Relaxed point defects in LaNb7O12 (P21/c)

Each is one defect in a periodic cell, named by the atoms that it adds and removes. Nearby atoms may have rearranged, and its site needn't be the most stable one. Unless it was free, the lattice is the bulk crystal's, which may come from another functional.

One interstitial Cd atom (CdLa4Nb28O48, charge +2), loosely relaxed in r2SCAN:
81
Lattice="0 9.2244 0 -2.5681 0 10.0177 10.7969 0 0.0052" pbc="T T T"
O 10.771 4.574 0.016
O 4.513 2.27 0.161
Nb 4.358 5.861 0.288
Nb 9.011 3.376 0.375
La 3.431 0.157 0.532
O 9.094 7.045 0.52
O 7.479 2.059 0.749
Nb 7.466 5.683 0.894
Nb 1.401 3.401 1.186
O 1.114 7.054 1.231
O 5.725 0.005 1.42
O 5.771 4.598 1.375
Nb 10.355 8.513 1.579
Nb 4.058 3.499 1.836
O -0.459 2.448 1.889
O 3.985 7.115 1.86
O 8.586 9.221 2.04
Cd -0.499 5.65 2.078
O 2.615 2.068 2.191
O 8.566 4.395 2.195
Nb 2.517 5.754 2.33
Nb 6.936 1.136 2.653
O 6.926 6.737 2.795
O 0.79 0.04 2.853
O 0.98 4.402 3.036
O 5.465 2.492 3.155
Nb 5.42 8.102 3.16
O 9.897 7.274 3.252
Nb 9.845 3.26 3.61
O 3.754 4.634 3.564
O 3.697 9.189 3.611
O 8.166 2.382 3.789
Nb 8.077 8.099 3.855
Nb 2.034 1.087 4.11
O 1.929 6.733 4.2
La 6.058 4.762 4.46
O 0.507 2.422 4.592
Nb 5.096 1.231 4.721
Nb 0.427 8.092 4.655
O 4.963 6.877 4.827
O 9.523 4.66 4.902
O 9.494 0.06 4.987
O 3.244 2.369 5.234
Nb 3.079 7.978 5.348
Nb 7.74 1.166 5.428
La 2.178 4.498 5.519
O 7.736 6.783 5.451
O 6.239 2.524 5.797
Nb 6.219 8.137 5.963
Nb 0.074 1.16 6.222
O -0.128 6.841 6.206
O 4.498 4.622 6.415
O 4.491 9.219 6.456
Nb 9.079 5.689 6.624
O -1.733 2.262 6.795
Nb 2.75 1.114 6.88
O 2.664 6.719 6.89
O 7.345 4.688 7.063
O 7.446 0.029 7.19
O 1.276 2.51 7.217
Nb 1.152 8.091 7.357
Nb 5.743 3.489 7.662
O -0.546 4.655 7.841
O 5.639 7.125 7.832
O -0.447 0.074 7.955
O 4.227 2.109 8.118
Nb 4.157 5.726 8.144
O 8.641 6.802 8.166
Nb 8.643 1.138 8.325
O 2.406 4.636 8.583
O 2.41 9.212 8.605
O 7.015 2.202 8.786
Nb 6.828 5.778 8.836
Nb 0.682 3.543 9.07
O 0.633 7.14 9.229
La 4.697 9.102 9.439
O -0.825 2.161 9.55
Nb -0.872 5.806 9.63
Nb 3.81 3.375 9.661
O 3.678 6.965 9.814
O -2.566 0.105 10.007

One interstitial Cd atom (CdLa4Nb28O48), loosely relaxed in r2SCAN:
81
Lattice="0 9.2244 0 -2.5681 0 10.0177 10.7969 0 0.0052" pbc="T T T"
O -0.023 0.06 0.086
O 4.502 2.288 0.169
Nb 9.053 3.472 0.345
Nb 4.359 5.858 0.295
O 9.079 6.938 0.376
La 3.374 0.165 0.561
O 7.538 2.141 0.807
Nb 7.474 5.719 0.87
Nb 1.393 3.491 1.164
O 1.2 6.993 1.218
O 5.617 0.062 1.445
O 5.776 4.608 1.382
Nb 10.288 8.008 1.529
O 8.15 8.761 1.635
O -0.43 2.64 1.798
Nb 4.048 3.514 1.838
O 3.989 7.125 1.859
O 8.683 4.657 2.145
O 2.566 2.131 2.211
Nb 2.492 5.779 2.338
Nb 6.976 1.121 2.636
O 6.856 6.663 2.825
Cd 9.801 0.988 2.91
O 0.963 9.035 2.859
O 0.915 4.569 2.988
O 5.502 2.512 3.128
O 9.935 6.964 3.176
Nb 5.423 8.118 3.154
Nb 9.896 3.896 3.439
O 3.749 4.638 3.578
O 3.714 9.218 3.643
O 8.315 2.566 3.815
Nb 8.128 8.046 3.751
Nb 1.994 1.069 4.102
O 1.987 6.671 4.271
La 6.048 4.765 4.444
O 0.352 2.385 4.465
Nb 0.455 7.999 4.645
Nb 5.134 1.251 4.693
O 4.975 6.885 4.833
O -1.161 4.713 5.068
O -1.279 9.153 5.135
O 3.241 2.365 5.196
Nb 7.801 1.192 5.379
O 7.769 6.784 5.436
Nb 3.105 7.995 5.364
La 2.196 4.487 5.548
O 6.28 2.516 5.79
Nb 6.252 8.16 5.916
Nb 0.084 1.17 6.202
O -0.079 6.824 6.279
O 4.519 0.032 6.428
O 4.492 4.598 6.403
Nb 9.068 5.775 6.691
Nb 2.763 1.134 6.869
O -1.734 2.176 6.863
O 2.692 6.733 6.912
O 7.364 4.679 7.021
O 7.449 0.052 7.165
O 1.278 2.547 7.182
Nb 1.18 8.108 7.376
Nb 5.758 3.47 7.649
O 5.642 7.105 7.767
O -0.568 4.666 7.86
O -0.415 0.095 7.997
O 4.232 2.133 8.128
Nb 4.168 5.718 8.13
O 8.631 6.885 8.219
Nb 8.623 1.046 8.424
O 2.406 0.032 8.608
O 2.411 4.63 8.581
O 7.029 2.221 8.809
Nb 6.842 5.753 8.778
Nb 0.673 3.552 9.069
O 0.654 7.154 9.238
La 4.719 9.088 9.491
O -0.84 2.191 9.573
Nb -0.864 5.817 9.64
Nb 3.831 3.388 9.672
O 3.657 6.968 9.77
O 8.214 4.633 10.015

One interstitial Cd atom (CdLa4Nb28O48, charge +1, atomic moments summing to 0.9 μB), loosely relaxed in r2SCAN:
81
Lattice="0 9.2244 0 -2.5681 0 10.0177 10.7969 0 0.0052" pbc="T T T"
O 10.772 4.67 0.01
O 10.752 0.079 0.082
O 4.499 2.263 0.177
Nb 9.036 3.487 0.343
Nb 4.377 5.842 0.283
O 8.941 7.04 0.368
La 3.396 0.129 0.55
O 7.54 2.119 0.804
Nb 7.445 5.703 0.883
Nb 1.396 3.496 1.146
O 1.318 7.001 1.189
O 5.679 0.034 1.445
O 5.772 4.578 1.391
Nb 10.391 7.922 1.44
O -0.424 2.668 1.75
Nb 4.044 3.491 1.846
O 4.018 7.107 1.849
O 8.398 9.003 1.928
O 2.546 2.131 2.218
O 8.677 4.645 2.154
Nb 2.522 5.765 2.341
Nb 6.943 1.138 2.674
O 6.851 6.676 2.817
O 0.994 9.015 2.834
Cd 9.973 1.001 2.87
O 0.884 4.614 2.974
O 5.486 2.514 3.153
O 9.917 7.053 3.156
Nb 5.41 8.114 3.178
Nb 9.916 3.889 3.432
O 3.749 4.623 3.583
O 3.71 9.218 3.647
O 8.371 2.417 3.749
Nb 8.056 8.026 3.812
Nb 2.009 1.07 4.114
O 1.998 6.675 4.259
O 0.376 2.433 4.471
La 6.046 4.777 4.47
Nb 0.474 8.005 4.63
Nb 5.12 1.252 4.724
O 4.958 6.882 4.85
O 9.434 4.696 5.014
O 9.507 9.198 4.965
O 3.238 2.362 5.217
Nb 7.78 1.188 5.381
Nb 3.095 7.99 5.374
O 7.731 6.78 5.464
La 2.216 4.492 5.568
O 6.285 2.536 5.788
Nb 6.229 8.164 5.941
Nb 0.074 1.168 6.183
O -0.116 6.812 6.223
O 4.504 0.028 6.445
O 4.49 4.602 6.415
Nb 9.056 5.754 6.708
O -1.736 2.18 6.846
Nb 2.748 1.117 6.881
O 2.669 6.72 6.91
O 7.346 4.696 7.059
O 7.455 0.046 7.168
O 1.261 2.523 7.179
Nb 1.158 8.101 7.354
Nb 5.751 3.477 7.662
O -0.55 4.645 7.825
O 5.614 7.119 7.782
O -0.441 0.081 7.954
O 4.236 2.107 8.138
Nb 4.151 5.721 8.143
O 8.629 6.877 8.225
Nb 8.616 1.064 8.418
O 2.395 0.007 8.607
O 2.412 4.603 8.569
O 7.032 2.24 8.804
Nb 6.819 5.782 8.806
Nb 0.68 3.529 9.064
O 0.671 7.134 9.219
La 4.719 9.091 9.527
O -0.836 2.177 9.568
Nb -0.843 5.793 9.609
Nb 3.824 3.367 9.679
O 3.647 6.977 9.786
